Relaxed structures from a DFT study of an adlayer of atomic Al on Ni(111)

They can include metastable forms and reference structures, such as a clean host or a free molecule. Learned potentials proposed many of the starting structures, and made any amorphous part.

A slab (Al8Ni64, net moment 33.8 μB), relaxed in rev-vdW-DF2 with the first 32 atoms held:
72
Lattice="9.8909 0 0 -4.9455 8.5658 0 0 0 22.5" pbc="T T F"
Ni 0 0 6
Ni 2.473 0 6
Ni 4.946 0 6
Ni 7.418 0 6
Ni -1.236 2.141 6
Ni 1.236 2.141 6
Ni 3.709 2.141 6
Ni 6.182 2.141 6
Ni -2.473 4.283 6
Ni 0 4.283 6
Ni 2.473 4.283 6
Ni 4.946 4.283 6
Ni -3.709 6.424 6
Ni -1.236 6.424 6
Ni 1.236 6.424 6
Ni 3.709 6.424 6
Ni 0 1.428 8.019
Ni 2.473 1.428 8.019
Ni 4.946 1.428 8.019
Ni 7.418 1.428 8.019
Ni -1.236 3.569 8.019
Ni 1.236 3.569 8.019
Ni 3.709 3.569 8.019
Ni 6.182 3.569 8.019
Ni -2.473 5.71 8.019
Ni 0 5.71 8.019
Ni 2.473 5.71 8.019
Ni 4.946 5.71 8.019
Ni -3.709 7.852 8.019
Ni -1.236 7.852 8.019
Ni 1.236 7.852 8.019
Ni 3.709 7.852 8.019
Ni 6.179 0.706 10.025
Ni 8.668 0.707 10.027
Ni 0.011 2.854 10.017
Ni 4.943 2.852 10.017
Ni 7.423 2.856 10.021
Ni -1.238 5.001 10.044
Ni 1.245 4.993 10.027
Ni 3.712 4.993 10.025
Ni 6.194 5.002 10.043
Ni 0.004 7.142 10.033
Ni 2.478 7.134 10.003
Ni 4.954 7.143 10.032
Ni 1.245 0.711 10.054
Ni 3.71 0.71 10.053
Ni 2.477 2.861 10.053
Ni -2.467 7.144 10.051
Ni 6.198 2.121 12.028
Ni 8.664 2.122 12.034
Ni 0.014 4.276 12.039
Ni 4.956 4.275 12.035
Ni 1.251 6.435 12.035
Ni 3.724 6.433 12.03
Ni 2.485 8.558 12.036
Ni 1.236 2.12 12.096
Ni 3.733 2.119 12.093
Ni 2.485 4.303 12.093
Ni 7.429 4.261 12.095
Ni -3.703 6.432 12.097
Ni -1.212 6.432 12.098
Ni -4.927 8.557 12.076
Ni -2.46 8.559 12.097
Ni 0.003 8.56 12.074
Al 7.429 1.381 14.004
Al 2.486 2.753 14.022
Al -0.193 2.891 14.022
Al 5.167 2.891 14.017
Al 0.23 5.649 14.024
Al 4.756 5.652 14.021
Al -2.452 5.803 14.03
Al 2.495 7.165 14.002

A slab (Al8Ni64, net moment 33.6 μB), relaxed in rev-vdW-DF2 with the first 32 atoms held:
72
Lattice="9.8909 0 0 -4.9455 8.5658 0 0 0 22.5" pbc="T T F"
Ni 0 0 6
Ni 2.473 0 6
Ni 4.946 0 6
Ni 7.418 0 6
Ni -1.236 2.141 6
Ni 1.236 2.141 6
Ni 3.709 2.141 6
Ni 6.182 2.141 6
Ni -2.473 4.283 6
Ni 0 4.283 6
Ni 2.473 4.283 6
Ni 4.946 4.283 6
Ni -3.709 6.424 6
Ni -1.236 6.424 6
Ni 1.236 6.424 6
Ni 3.709 6.424 6
Ni 0 1.428 8.019
Ni 2.473 1.428 8.019
Ni 4.946 1.428 8.019
Ni 7.418 1.428 8.019
Ni -1.236 3.569 8.019
Ni 1.236 3.569 8.019
Ni 3.709 3.569 8.019
Ni 6.182 3.569 8.019
Ni -2.473 5.71 8.019
Ni 0 5.71 8.019
Ni 2.473 5.71 8.019
Ni 4.946 5.71 8.019
Ni -3.709 7.852 8.019
Ni -1.236 7.852 8.019
Ni 1.236 7.852 8.019
Ni 3.709 7.852 8.019
Ni 1.243 0.712 10.024
Ni 3.711 0.715 10.021
Ni 6.184 0.72 10.031
Ni 8.662 0.711 10.002
Ni 2.473 2.843 10.032
Ni 7.411 2.845 10.033
Ni 0.007 2.862 10.038
Ni 1.239 4.995 10.032
Ni 3.718 4.994 10.04
Ni 6.173 4.985 10.026
Ni -2.459 7.122 10.032
Ni 0.001 7.132 10.038
Ni 2.477 7.131 10.044
Ni 4.948 7.134 10.016
Ni 4.949 2.852 10.057
Ni -1.229 4.995 10.05
Ni 7.44 0.012 12.042
Ni -1.222 2.134 12.036
Ni -2.455 4.27 12.046
Ni 2.485 4.279 12.036
Ni -3.7 6.419 12.037
Ni -2.468 8.54 12.04
Ni -4.933 8.556 12.031
Ni 0.016 8.556 12.043
Ni 1.228 2.125 12.077
Ni 3.722 2.122 12.092
Ni 6.182 2.139 12.093
Ni 0.03 4.284 12.113
Ni 4.942 4.266 12.12
Ni -1.215 6.413 12.095
Ni 1.249 6.421 12.093
Ni 3.74 6.421 12.077
Al 3.729 0.553 14.018
Al 8.712 0.705 14.001
Al 2.441 2.934 14.003
Al -1.27 3.502 13.986
Al 6.271 5.046 13.98
Al 2.534 5.613 14.009
Al -3.735 7.849 14.003
Al 1.252 7.993 14.021

A slab (Al8Ni64, net moment 33.8 μB), relaxed in rev-vdW-DF2 with the first 32 atoms held:
72
Lattice="9.8909 0 0 -4.9455 8.5658 0 0 0 22.5" pbc="T T F"
Ni 0 0 6
Ni 2.473 0 6
Ni 4.946 0 6
Ni 7.418 0 6
Ni -1.236 2.141 6
Ni 1.236 2.141 6
Ni 3.709 2.141 6
Ni 6.182 2.141 6
Ni -2.473 4.283 6
Ni 0 4.283 6
Ni 2.473 4.283 6
Ni 4.946 4.283 6
Ni -3.709 6.424 6
Ni -1.236 6.424 6
Ni 1.236 6.424 6
Ni 3.709 6.424 6
Ni 0 1.428 8.019
Ni 2.473 1.428 8.019
Ni 4.946 1.428 8.019
Ni 7.418 1.428 8.019
Ni -1.236 3.569 8.019
Ni 1.236 3.569 8.019
Ni 3.709 3.569 8.019
Ni 6.182 3.569 8.019
Ni -2.473 5.71 8.019
Ni 0 5.71 8.019
Ni 2.473 5.71 8.019
Ni 4.946 5.71 8.019
Ni -3.709 7.852 8.019
Ni -1.236 7.852 8.019
Ni 1.236 7.852 8.019
Ni 3.709 7.852 8.019
Ni 1.244 0.705 10.03
Ni 3.724 0.712 10.031
Ni 6.179 0.712 10.023
Ni 8.654 0.711 10.015
Ni 0.019 2.846 10.031
Ni 2.484 2.85 10.03
Ni 4.948 2.856 10.015
Ni 7.425 2.867 10.021
Ni 3.711 4.996 10.023
Ni 6.192 4.998 10.04
Ni -2.457 7.124 10.041
Ni 0.002 7.127 10.049
Ni 2.467 7.129 10.018
Ni 4.958 7.14 10.041
Ni -1.226 4.991 10.06
Ni 1.247 4.984 10.052
Ni 6.197 2.147 12.027
Ni 8.639 2.139 12.036
Ni 4.96 4.297 12.043
Ni 3.711 6.426 12.037
Ni -2.452 8.538 12.043
Ni 2.467 8.56 12.029
Ni -0.016 0.028 12.066
Ni 1.292 2.115 12.063
Ni 3.736 2.141 12.076
Ni -0.01 4.237 12.101
Ni -2.47 4.29 12.081
Ni 2.511 4.254 12.08
Ni -3.693 6.435 12.112
Ni -1.219 6.403 12.098
Ni 1.232 6.405 12.106
Ni 0.029 8.537 12.083
Al 3.657 0.652 13.995
Al 7.368 1.405 14.004
Al 0.011 2.461 14.014
Al 5.062 2.953 14.017
Al 1.184 4.931 14.016
Al 4.859 5.648 14.027
Al 2.564 7.256 14.02
Al -3.724 8.051 14.024

A slab (Al10Ni64, net moment 32.2 μB), relaxed in rev-vdW-DF2 with the first 32 atoms held:
74
Lattice="9.8909 0 0 -4.9455 8.5658 0 0 0 22.5" pbc="T T F"
Ni 0 0 6
Ni 2.473 0 6
Ni 4.946 0 6
Ni 7.418 0 6
Ni -1.236 2.141 6
Ni 1.236 2.141 6
Ni 3.709 2.141 6
Ni 6.182 2.141 6
Ni -2.473 4.283 6
Ni 0 4.283 6
Ni 2.473 4.283 6
Ni 4.946 4.283 6
Ni -3.709 6.424 6
Ni -1.236 6.424 6
Ni 1.236 6.424 6
Ni 3.709 6.424 6
Ni 0 1.428 8.019
Ni 2.473 1.428 8.019
Ni 4.946 1.428 8.019
Ni 7.418 1.428 8.019
Ni -1.236 3.569 8.019
Ni 1.236 3.569 8.019
Ni 3.709 3.569 8.019
Ni 6.182 3.569 8.019
Ni -2.473 5.71 8.019
Ni 0 5.71 8.019
Ni 2.473 5.71 8.019
Ni 4.946 5.71 8.019
Ni -3.709 7.852 8.019
Ni -1.236 7.852 8.019
Ni 1.236 7.852 8.019
Ni 3.709 7.852 8.019
Ni 6.184 0.716 10.019
Ni 8.662 0.715 10.02
Ni 0.009 2.85 10.032
Ni 4.941 2.849 10.033
Ni 7.422 2.864 10.045
Ni -1.242 4.989 10.045
Ni 1.239 4.99 10.02
Ni 3.715 4.99 10.019
Ni 6.196 4.989 10.045
Ni -2.47 7.145 10.034
Ni -0.001 7.135 10.019
Ni 2.475 7.136 10.005
Ni 4.954 7.136 10.019
Ni 1.244 0.714 10.054
Ni 3.709 0.714 10.053
Ni 2.476 2.848 10.054
Ni 1.251 6.424 12.035
Ni 3.711 6.423 12.031
Ni 2.48 8.553 12.035
Ni 1.231 2.144 12.135
Ni 3.733 2.144 12.135
Ni 6.201 2.126 12.058
Ni 8.656 2.127 12.058
Ni 0.013 4.289 12.058
Ni 2.483 4.314 12.054
Ni 4.953 4.289 12.056
Ni -1.213 6.415 12.058
Ni 6.18 6.415 12.057
Ni -2.463 8.544 12.135
Ni 0.04 8.543 12.05
Ni 4.923 8.541 12.054
Ni -2.462 4.277 12.155
Al 7.431 1.321 14.034
Al 0.098 5.753 14.034
Al 4.873 5.75 14.03
Al 2.489 7.129 14.009
Al 1.038 0.593 14.07
Al 3.924 0.589 14.07
Al -0.323 3.042 14.079
Al 5.284 3.038 14.075
Al 2.478 3.085 14.069
Al -2.463 6.752 14.075

A slab (Al10Ni64, net moment 33.1 μB), relaxed in rev-vdW-DF2 with the first 32 atoms held:
74
Lattice="9.8909 0 0 -4.9455 8.5658 0 0 0 22.5" pbc="T T F"
Ni 0 0 6
Ni 2.473 0 6
Ni 4.946 0 6
Ni 7.418 0 6
Ni -1.236 2.141 6
Ni 1.236 2.141 6
Ni 3.709 2.141 6
Ni 6.182 2.141 6
Ni -2.473 4.283 6
Ni 0 4.283 6
Ni 2.473 4.283 6
Ni 4.946 4.283 6
Ni -3.709 6.424 6
Ni -1.236 6.424 6
Ni 1.236 6.424 6
Ni 3.709 6.424 6
Ni 0 1.428 8.019
Ni 2.473 1.428 8.019
Ni 4.946 1.428 8.019
Ni 7.418 1.428 8.019
Ni -1.236 3.569 8.019
Ni 1.236 3.569 8.019
Ni 3.709 3.569 8.019
Ni 6.182 3.569 8.019
Ni -2.473 5.71 8.019
Ni 0 5.71 8.019
Ni 2.473 5.71 8.019
Ni 4.946 5.71 8.019
Ni -3.709 7.852 8.019
Ni -1.236 7.852 8.019
Ni 1.236 7.852 8.019
Ni 3.709 7.852 8.019
Ni 1.248 0.707 10.013
Ni 3.707 0.707 10.016
Ni 6.185 0.719 10.029
Ni 8.66 0.719 10.028
Ni -0.002 2.847 10.028
Ni 4.957 2.847 10.029
Ni 2.477 2.861 10.021
Ni -1.239 4.991 10.029
Ni 6.196 4.991 10.029
Ni -2.467 7.144 10.016
Ni 0.014 7.13 10.024
Ni 4.942 7.131 10.021
Ni 7.424 2.852 10.076
Ni 1.24 4.993 10.054
Ni 3.717 4.992 10.053
Ni 2.478 7.137 10.054
Ni 1.246 2.129 12.02
Ni 3.725 2.131 12.025
Ni -3.691 6.416 12.025
Ni -1.23 6.417 12.028
Ni -4.93 8.563 12.02
Ni 0.009 8.564 12.028
Ni 7.431 0.03 12.069
Ni -1.222 2.133 12.102
Ni 6.193 2.133 12.107
Ni -2.46 4.277 12.107
Ni -0.019 4.256 12.069
Ni 2.485 4.264 12.111
Ni 4.989 4.258 12.063
Ni 1.236 6.424 12.118
Ni 3.731 6.424 12.111
Ni -2.46 8.558 12.101
Al 1.187 8.108 14.05
Al 1.108 0.787 14.061
Al 3.84 0.785 14.059
Al 1.074 3.369 14.053
Al 3.924 3.375 14.055
Al -0.248 5.621 14.05
Al 5.22 5.625 14.054
Al 2.494 5.698 14.142
Al -2.467 6.989 14.059
Al 3.798 8.095 14.053

A slab (Al10Ni64, net moment 32.2 μB), relaxed in rev-vdW-DF2 with the first 32 atoms held:
74
Lattice="9.8909 0 0 -4.9455 8.5658 0 0 0 22.5" pbc="T T F"
Ni 0 0 6
Ni 2.473 0 6
Ni 4.946 0 6
Ni 7.418 0 6
Ni -1.236 2.141 6
Ni 1.236 2.141 6
Ni 3.709 2.141 6
Ni 6.182 2.141 6
Ni -2.473 4.283 6
Ni 0 4.283 6
Ni 2.473 4.283 6
Ni 4.946 4.283 6
Ni -3.709 6.424 6
Ni -1.236 6.424 6
Ni 1.236 6.424 6
Ni 3.709 6.424 6
Ni 0 1.428 8.019
Ni 2.473 1.428 8.019
Ni 4.946 1.428 8.019
Ni 7.418 1.428 8.019
Ni -1.236 3.569 8.019
Ni 1.236 3.569 8.019
Ni 3.709 3.569 8.019
Ni 6.182 3.569 8.019
Ni -2.473 5.71 8.019
Ni 0 5.71 8.019
Ni 2.473 5.71 8.019
Ni 4.946 5.71 8.019
Ni -3.709 7.852 8.019
Ni -1.236 7.852 8.019
Ni 1.236 7.852 8.019
Ni 3.709 7.852 8.019
Ni 1.241 0.717 10.035
Ni 3.716 0.716 10.034
Ni 6.183 0.714 10.012
Ni 8.658 0.716 10.009
Ni 0.011 2.853 10.029
Ni 4.941 2.853 10.031
Ni 7.42 2.86 10.019
Ni 1.244 4.987 10.028
Ni 3.712 4.991 10.027
Ni 6.187 5.001 10.048
Ni -2.471 7.132 10.05
Ni -0.003 7.13 10.028
Ni 2.475 7.135 10.005
Ni 4.954 7.138 10.035
Ni 2.477 2.85 10.066
Ni -1.236 4.999 10.052
Ni 9.864 0.011 12.048
Ni 6.203 2.124 12.036
Ni 8.649 2.133 12.035
Ni 1.255 6.422 12.037
Ni 3.709 6.429 12.04
Ni 0.046 8.542 12.044
Ni 2.482 8.56 12.022
Ni 1.23 2.123 12.135
Ni 3.738 2.119 12.139
Ni 0.012 4.276 12.064
Ni 2.487 4.301 12.093
Ni 4.951 4.277 12.063
Ni 7.419 4.26 12.096
Ni -1.214 6.428 12.134
Ni 6.175 6.434 12.139
Ni -2.466 8.558 12.052
Al 3.815 0.338 14.033
Al 7.437 1.353 14.022
Al 2.476 7.194 14.02
Al -3.791 8.214 14.039
Al -0.217 2.875 14.051
Al 2.478 2.929 14.075
Al 5.237 2.933 14.07
Al -2.452 5.632 14.081
Al 4.678 5.615 14.075
Al 0.245 5.662 14.054

A slab (Al10Ni64, net moment 32.6 μB), relaxed in rev-vdW-DF2 with the first 32 atoms held:
74
Lattice="9.8909 0 0 -4.9455 8.5658 0 0 0 22.5" pbc="T T F"
Ni 0 0 6
Ni 2.473 0 6
Ni 4.946 0 6
Ni 7.418 0 6
Ni -1.236 2.141 6
Ni 1.236 2.141 6
Ni 3.709 2.141 6
Ni 6.182 2.141 6
Ni -2.473 4.283 6
Ni 0 4.283 6
Ni 2.473 4.283 6
Ni 4.946 4.283 6
Ni -3.709 6.424 6
Ni -1.236 6.424 6
Ni 1.236 6.424 6
Ni 3.709 6.424 6
Ni 0 1.428 8.019
Ni 2.473 1.428 8.019
Ni 4.946 1.428 8.019
Ni 7.418 1.428 8.019
Ni -1.236 3.569 8.019
Ni 1.236 3.569 8.019
Ni 3.709 3.569 8.019
Ni 6.182 3.569 8.019
Ni -2.473 5.71 8.019
Ni 0 5.71 8.019
Ni 2.473 5.71 8.019
Ni 4.946 5.71 8.019
Ni -3.709 7.852 8.019
Ni -1.236 7.852 8.019
Ni 1.236 7.852 8.019
Ni 3.709 7.852 8.019
Ni 1.243 0.703 10.031
Ni 3.712 0.712 10.028
Ni 6.193 0.707 10.035
Ni -0.006 2.846 10.025
Ni 7.43 2.85 10.035
Ni 2.482 2.854 10.032
Ni -1.23 5.003 10.014
Ni 1.25 4.989 10.018
Ni 3.715 4.99 10.032
Ni 6.184 4.995 10.028
Ni -2.468 7.136 10.049
Ni -0.002 7.13 10.014
Ni 2.478 7.148 10.026
Ni 4.958 7.138 10.031
Ni 8.653 0.715 10.058
Ni 4.955 2.849 10.057
Ni 1.238 2.148 12.028
Ni -2.451 4.276 12.025
Ni 0.014 4.279 12.024
Ni 1.246 6.414 12.024
Ni 3.704 6.42 12.028
Ni 0.018 8.551 12.025
Ni 2.495 0.008 12.093
Ni 9.885 0.005 12.082
Ni -1.224 2.138 12.115
Ni 3.71 2.124 12.096
Ni 6.218 2.121 12.087
Ni 2.481 4.279 12.1
Ni 4.961 4.29 12.096
Ni -1.216 6.412 12.1
Ni 6.185 6.401 12.094
Ni 2.483 8.557 12.116
Al 1.202 0.885 14.018
Al 5.004 1.245 14.022
Al 6.371 3.612 14.022
Al 4.777 7.091 14.018
Al 1.048 3.482 14.067
Al 3.723 3.563 14.088
Al -1.193 4.779 14.062
Al 2.454 5.92 14.067
Al -2.466 7.132 14.079
Al 0.21 7.212 14.062

A slab (Al12Ni64, net moment 31.5 μB), relaxed in rev-vdW-DF2 with the first 32 atoms held:
76
Lattice="9.8909 0 0 -4.9455 8.5658 0 0 0 22.5" pbc="T T F"
Ni 0 0 6
Ni 2.473 0 6
Ni 4.946 0 6
Ni 7.418 0 6
Ni -1.236 2.141 6
Ni 1.236 2.141 6
Ni 3.709 2.141 6
Ni 6.182 2.141 6
Ni -2.473 4.283 6
Ni 0 4.283 6
Ni 2.473 4.283 6
Ni 4.946 4.283 6
Ni -3.709 6.424 6
Ni -1.236 6.424 6
Ni 1.236 6.424 6
Ni 3.709 6.424 6
Ni 0 1.428 8.019
Ni 2.473 1.428 8.019
Ni 4.946 1.428 8.019
Ni 7.418 1.428 8.019
Ni -1.236 3.569 8.019
Ni 1.236 3.569 8.019
Ni 3.709 3.569 8.019
Ni 6.182 3.569 8.019
Ni -2.473 5.71 8.019
Ni 0 5.71 8.019
Ni 2.473 5.71 8.019
Ni 4.946 5.71 8.019
Ni -3.709 7.852 8.019
Ni -1.236 7.852 8.019
Ni 1.236 7.852 8.019
Ni 3.709 7.852 8.019
Ni 1.246 0.713 10.043
Ni 3.712 0.712 10.044
Ni 6.193 0.706 10.028
Ni 8.657 0.705 10.027
Ni 0.014 2.847 10.018
Ni 2.479 2.847 10.043
Ni 4.942 2.846 10.02
Ni 7.424 2.861 10.031
Ni -1.239 4.988 10.031
Ni 1.245 4.999 10.027
Ni 3.715 4.999 10.028
Ni 6.198 4.987 10.03
Ni -2.466 7.145 10.02
Ni 0.013 7.132 10.028
Ni 4.946 7.132 10.028
Ni 2.479 7.135 10.062
Ni -1.225 2.137 12.03
Ni 6.194 2.137 12.036
Ni 0.009 4.275 12.03
Ni 2.486 4.281 12.05
Ni 4.962 4.276 12.03
Ni -3.695 6.413 12.03
Ni -1.226 6.416 12.036
Ni -4.937 8.555 12.05
Ni 0.018 8.555 12.05
Ni 7.431 0.008 12.122
Ni 1.237 2.141 12.117
Ni 3.733 2.141 12.118
Ni -2.459 4.275 12.141
Ni 1.236 6.409 12.122
Ni 3.733 6.41 12.122
Ni -2.461 8.546 12.118
Al 1.135 0.646 14.113
Al 3.828 0.645 14.107
Al 7.434 1.694 14.062
Al -0.221 2.983 14.062
Al 2.481 2.977 14.113
Al 5.186 2.988 14.06
Al -0.222 5.564 14.062
Al 2.485 5.574 14.12
Al 5.191 5.569 14.065
Al -2.466 6.864 14.06
Al 1.139 7.908 14.114
Al 3.833 7.909 14.12

A slab (Al12Ni64, net moment 31.5 μB), relaxed in rev-vdW-DF2 with the first 32 atoms held:
76
Lattice="9.8909 0 0 -4.9455 8.5658 0 0 0 22.5" pbc="T T F"
Ni 0 0 6
Ni 2.473 0 6
Ni 4.946 0 6
Ni 7.418 0 6
Ni -1.236 2.141 6
Ni 1.236 2.141 6
Ni 3.709 2.141 6
Ni 6.182 2.141 6
Ni -2.473 4.283 6
Ni 0 4.283 6
Ni 2.473 4.283 6
Ni 4.946 4.283 6
Ni -3.709 6.424 6
Ni -1.236 6.424 6
Ni 1.236 6.424 6
Ni 3.709 6.424 6
Ni 0 1.428 8.019
Ni 2.473 1.428 8.019
Ni 4.946 1.428 8.019
Ni 7.418 1.428 8.019
Ni -1.236 3.569 8.019
Ni 1.236 3.569 8.019
Ni 3.709 3.569 8.019
Ni 6.182 3.569 8.019
Ni -2.473 5.71 8.019
Ni 0 5.71 8.019
Ni 2.473 5.71 8.019
Ni 4.946 5.71 8.019
Ni -3.709 7.852 8.019
Ni -1.236 7.852 8.019
Ni 1.236 7.852 8.019
Ni 3.709 7.852 8.019
Ni 1.241 0.707 10.043
Ni 3.704 0.706 10.02
Ni 6.186 0.721 10.031
Ni 8.667 0.706 10.018
Ni 4.96 2.847 10.03
Ni 7.414 2.848 10.031
Ni 0.007 2.858 10.027
Ni 2.477 2.859 10.028
Ni -1.225 4.992 10.028
Ni 3.709 4.992 10.028
Ni 6.187 5.005 10.02
Ni -2.471 7.137 10.044
Ni 0.01 7.131 10.028
Ni 2.474 7.13 10.027
Ni 4.954 7.138 10.043
Ni 1.241 4.994 10.062
Ni -1.23 2.135 12.03
Ni 1.247 2.141 12.05
Ni 3.723 2.137 12.03
Ni -2.465 4.275 12.036
Ni 4.958 4.274 12.03
Ni -1.221 6.416 12.05
Ni 3.715 6.415 12.05
Ni 0.009 8.564 12.036
Ni 2.48 8.563 12.03
Ni 2.493 0.002 12.118
Ni 9.889 0.001 12.117
Ni 6.192 2.135 12.141
Ni -0.003 4.269 12.121
Ni 2.495 4.271 12.122
Ni -3.699 6.406 12.118
Ni 1.246 6.434 12.121
Al 1.24 0.837 14.113
Al 3.946 0.85 14.06
Al 8.429 0.841 14.062
Al -1.46 3.422 14.062
Al 1.248 3.434 14.12
Al 3.953 3.431 14.064
Al 6.188 4.723 14.06
Al -0.101 5.767 14.114
Al 2.593 5.771 14.12
Al -2.356 7.073 14.107
Al 4.843 7.07 14.113
Al 1.247 8.12 14.062

A slab (Al12Ni64, net moment 31.5 μB), relaxed in rev-vdW-DF2 with the first 32 atoms held:
76
Lattice="9.8909 0 0 -4.9455 8.5658 0 0 0 22.5" pbc="T T F"
Ni 0 0 6
Ni 2.473 0 6
Ni 4.946 0 6
Ni 7.418 0 6
Ni -1.236 2.141 6
Ni 1.236 2.141 6
Ni 3.709 2.141 6
Ni 6.182 2.141 6
Ni -2.473 4.283 6
Ni 0 4.283 6
Ni 2.473 4.283 6
Ni 4.946 4.283 6
Ni -3.709 6.424 6
Ni -1.236 6.424 6
Ni 1.236 6.424 6
Ni 3.709 6.424 6
Ni 0 1.428 8.019
Ni 2.473 1.428 8.019
Ni 4.946 1.428 8.019
Ni 7.418 1.428 8.019
Ni -1.236 3.569 8.019
Ni 1.236 3.569 8.019
Ni 3.709 3.569 8.019
Ni 6.182 3.569 8.019
Ni -2.473 5.71 8.019
Ni 0 5.71 8.019
Ni 2.473 5.71 8.019
Ni 4.946 5.71 8.019
Ni -3.709 7.852 8.019
Ni -1.236 7.852 8.019
Ni 1.236 7.852 8.019
Ni 3.709 7.852 8.019
Ni 1.243 0.705 10.044
Ni 3.706 0.705 10.02
Ni 6.188 0.719 10.032
Ni 8.669 0.703 10.019
Ni 4.963 2.845 10.031
Ni 7.417 2.845 10.032
Ni 0.009 2.856 10.028
Ni 2.479 2.857 10.028
Ni -1.222 4.99 10.029
Ni 3.712 4.99 10.029
Ni 6.191 5.003 10.02
Ni -2.468 7.136 10.045
Ni 0.012 7.13 10.029
Ni 2.476 7.128 10.028
Ni 4.957 7.135 10.043
Ni 1.243 4.992 10.062
Ni -1.224 2.127 12.031
Ni 3.727 2.136 12.03
Ni -2.457 4.269 12.036
Ni 4.965 4.272 12.03
Ni 0.01 8.562 12.037
Ni 2.482 8.557 12.03
Ni 2.497 0 12.119
Ni 1.251 2.138 12.05
Ni 6.197 2.131 12.143
Ni 0.002 4.264 12.123
Ni 2.501 4.269 12.122
Ni -3.692 6.402 12.12
Ni -1.217 6.412 12.05
Ni 1.25 6.43 12.122
Ni 3.721 6.411 12.05
Ni -4.943 8.56 12.118
Al 1.238 0.835 14.113
Al 8.43 0.83 14.062
Al 3.946 0.853 14.061
Al -1.452 3.411 14.061
Al 1.259 3.432 14.12
Al 3.961 3.433 14.066
Al 6.199 4.719 14.059
Al -0.101 5.759 14.114
Al 2.595 5.774 14.12
Al -2.35 7.074 14.11
Al 4.851 7.062 14.115
Al 1.243 8.116 14.062

A slab (Al12Ni64, net moment 31.5 μB), relaxed in rev-vdW-DF2 with the first 32 atoms held:
76
Lattice="9.8909 0 0 -4.9455 8.5658 0 0 0 22.5" pbc="T T F"
Ni 0 0 6
Ni 2.473 0 6
Ni 4.946 0 6
Ni 7.418 0 6
Ni -1.236 2.141 6
Ni 1.236 2.141 6
Ni 3.709 2.141 6
Ni 6.182 2.141 6
Ni -2.473 4.283 6
Ni 0 4.283 6
Ni 2.473 4.283 6
Ni 4.946 4.283 6
Ni -3.709 6.424 6
Ni -1.236 6.424 6
Ni 1.236 6.424 6
Ni 3.709 6.424 6
Ni 0 1.428 8.019
Ni 2.473 1.428 8.019
Ni 4.946 1.428 8.019
Ni 7.418 1.428 8.019
Ni -1.236 3.569 8.019
Ni 1.236 3.569 8.019
Ni 3.709 3.569 8.019
Ni 6.182 3.569 8.019
Ni -2.473 5.71 8.019
Ni 0 5.71 8.019
Ni 2.473 5.71 8.019
Ni 4.946 5.71 8.019
Ni -3.709 7.852 8.019
Ni -1.236 7.852 8.019
Ni 1.236 7.852 8.019
Ni 3.709 7.852 8.019
Ni 1.244 0.721 10.02
Ni 3.723 0.708 10.028
Ni 8.656 0.708 10.028
Ni 4.958 2.848 10.028
Ni 7.421 2.847 10.028
Ni 0.011 2.854 10.043
Ni 2.477 2.854 10.044
Ni -1.221 4.989 10.018
Ni 1.243 4.989 10.043
Ni 3.707 4.988 10.02
Ni 6.189 5.003 10.031
Ni -2.474 7.13 10.031
Ni 0.009 7.141 10.027
Ni 2.479 7.141 10.028
Ni 4.962 7.129 10.03
Ni 6.188 0.711 10.062
Ni -1.226 2.131 12.05
Ni 3.728 2.131 12.05
Ni -2.461 4.279 12.03
Ni 4.959 4.279 12.037
Ni -1.226 6.417 12.03
Ni 1.251 6.423 12.05
Ni 3.727 6.419 12.03
Ni -4.93 8.556 12.03
Ni -2.461 8.557 12.036
Ni 1.25 2.122 12.118
Ni 6.196 2.15 12.122
Ni 0.002 4.283 12.117
Ni 2.498 4.283 12.118
Ni -3.694 6.417 12.141
Ni 0.001 8.551 12.122
Ni 2.499 8.553 12.122
Al 1.245 0.44 14.06
Al 4.849 1.483 14.115
Al 7.543 1.486 14.12
Al -0.099 2.787 14.113
Al 2.594 2.788 14.107
Al 6.198 3.835 14.062
Al -1.457 5.123 14.062
Al 1.246 5.119 14.114
Al 3.951 5.13 14.06
Al -1.458 7.704 14.062
Al 1.25 7.716 14.12
Al 3.957 7.712 14.065

A slab (Al13Ni64, net moment 31.4 μB), relaxed in rev-vdW-DF2 with the first 32 atoms held:
77
Lattice="9.8909 0 0 -4.9455 8.5658 0 0 0 22.5" pbc="T T F"
Ni 0 0 6
Ni 2.473 0 6
Ni 4.946 0 6
Ni 7.418 0 6
Ni -1.236 2.141 6
Ni 1.236 2.141 6
Ni 3.709 2.141 6
Ni 6.182 2.141 6
Ni -2.473 4.283 6
Ni 0 4.283 6
Ni 2.473 4.283 6
Ni 4.946 4.283 6
Ni -3.709 6.424 6
Ni -1.236 6.424 6
Ni 1.236 6.424 6
Ni 3.709 6.424 6
Ni 0 1.428 8.019
Ni 2.473 1.428 8.019
Ni 4.946 1.428 8.019
Ni 7.418 1.428 8.019
Ni -1.236 3.569 8.019
Ni 1.236 3.569 8.019
Ni 3.709 3.569 8.019
Ni 6.182 3.569 8.019
Ni -2.473 5.71 8.019
Ni 0 5.71 8.019
Ni 2.473 5.71 8.019
Ni 4.946 5.71 8.019
Ni -3.709 7.852 8.019
Ni -1.236 7.852 8.019
Ni 1.236 7.852 8.019
Ni 3.709 7.852 8.019
Ni 1.248 0.711 10.043
Ni 3.716 0.71 10.042
Ni 6.196 0.706 10.026
Ni 8.658 0.705 10.026
Ni 0.017 2.845 10.021
Ni 2.481 2.847 10.043
Ni 4.945 2.846 10.02
Ni 7.426 2.864 10.037
Ni -1.24 4.984 10.037
Ni 1.245 4.999 10.026
Ni 3.717 4.999 10.027
Ni 6.201 4.986 10.036
Ni -2.464 7.143 10.02
Ni 0.014 7.13 10.026
Ni 4.948 7.13 10.027
Ni 2.482 7.133 10.056
Ni -1.222 2.132 12.03
Ni 6.194 2.132 12.028
Ni 0.016 4.274 12.03
Ni 2.487 4.28 12.049
Ni 4.957 4.275 12.029
Ni -3.696 6.418 12.029
Ni -1.222 6.418 12.028
Ni -4.936 8.555 12.049
Ni 0.018 8.555 12.044
Ni 7.431 0.002 12.123
Ni 1.243 2.137 12.121
Ni 3.731 2.137 12.119
Ni 1.241 6.412 12.123
Ni 3.731 6.412 12.125
Ni -2.458 8.548 12.119
Ni -2.46 4.275 12.235
Al 7.432 1.661 14.048
Al -0.192 2.966 14.047
Al 5.163 2.966 14.047
Al -0.196 5.584 14.048
Al 5.165 5.583 14.046
Al -2.462 6.893 14.046
Al 1.139 0.64 14.119
Al 3.835 0.641 14.119
Al 2.486 2.976 14.118
Al 2.484 5.574 14.123
Al 1.134 7.911 14.126
Al 3.833 7.912 14.124
Al -2.459 4.274 14.81
